Relaxed surfaces of Fe4Ga (I4/m)

Miller indices refer to the conventional cell with roughly a = 5.6 Å, c = 3.8 Å. A slab's termination, or an adsorbate's site, needn't be the most stable one. Unless it was free, the lattice is the bulk crystal's, which may come from another functional.

A (121) slab with H added as an adsorbate (Fe40Ga10H, net moment 97.2 μB), relaxed in RPBE with the first 30 atoms held:
51
Lattice="2.5922 6.6166 0 -8.8918 0 0 0 0 22.6794" pbc="T T F"
Ga -7.309 3.058 5.598
Ga -2.863 3.058 5.598
Fe -7.419 0.409 5.841
Fe -2.973 0.409 5.841
Fe -2.741 5.695 5.826
Fe 1.705 5.695 5.826
Fe -5.136 1.712 5.906
Fe -0.69 1.712 5.906
Fe -5.028 4.367 5.905
Fe -0.582 4.367 5.905
Fe -3.939 2.256 7.926
Fe 0.507 2.256 7.926
Fe -6.066 3.571 7.929
Fe -1.62 3.571 7.929
Fe -3.75 4.899 7.949
Fe 0.696 4.899 7.949
Fe -6.255 0.928 7.968
Fe -1.809 0.928 7.968
Ga -5.93 6.219 7.977
Ga -1.484 6.219 7.977
Fe -7.278 0.167 10.093
Fe -2.832 0.167 10.093
Fe -4.97 1.484 10.095
Fe -0.524 1.484 10.095
Ga -7.164 2.807 10.09
Ga -2.718 2.807 10.09
Fe -4.912 4.129 10.085
Fe -0.466 4.129 10.085
Fe -2.604 5.446 10.087
Fe 1.842 5.446 10.087
Fe -6.092 0.659 12.241
Fe -1.645 0.657 12.231
Fe 0.67 1.979 12.248
Fe -3.584 4.622 12.22
Fe 0.86 4.629 12.211
Ga -5.765 5.945 12.193
Ga -1.318 5.946 12.201
Fe -3.78 1.978 12.257
Fe -5.904 3.295 12.251
Fe -1.456 3.295 12.253
Fe -4.783 1.139 14.309
Fe -0.356 1.158 14.273
Fe -4.677 3.801 14.266
Fe -0.226 3.811 14.265
Fe -6.842 5.118 14.335
Fe -4.521 6.448 14.346
Fe -2.406 5.124 14.352
Fe -0.039 6.466 14.362
Ga -6.945 2.454 14.572
Ga -2.509 2.487 14.588
H -1.574 6.405 15.303
